Relaxed structures: BeCu2PbTe4

The Be and Cu atoms of BeCu2PbTe4 were arranged in different patterns on the sites that they share. All patterns used one cell of 16 atoms with 6 of these sites, and the atoms and the lattice relaxed.

BeCu2PbTe4 (C2), relaxed in PBEsol (VASP):
{"group": "C2", "cell": {"a": 8.468, "b": 12.073, "c": 5.994, "beta": 134.92}, "sites": [["Be", "2a", 0, 0.4998, 0], ["Cu", "2a", 0, 0.0001, 0], ["Cu", "2b", 0, 0.7503, 0.5], ["Pb", "2b", 0, 0.2493, 0.5], ["Te", "4c", 0.2133, 0.609, 0.9422], ["Te", "4c", 0.2299, 0.8912, 0.5155]]}

BeCu2PbTe4 (Fmm2), relaxed in PBEsol (VASP):
{"group": "Fmm2", "cell": {"a": 8.516, "b": 8.53, "c": 11.906}, "sites": [["Be", "4a", 0, 0, 0.2505], ["Cu", "8b", 0.25, 0.25, 0.0003], ["Pb", "4a", 0, 0, 0.7494], ["Te", "8c", 0, 0.2131, 0.386], ["Te", "8d", 0.2121, 0, 0.1137]]}
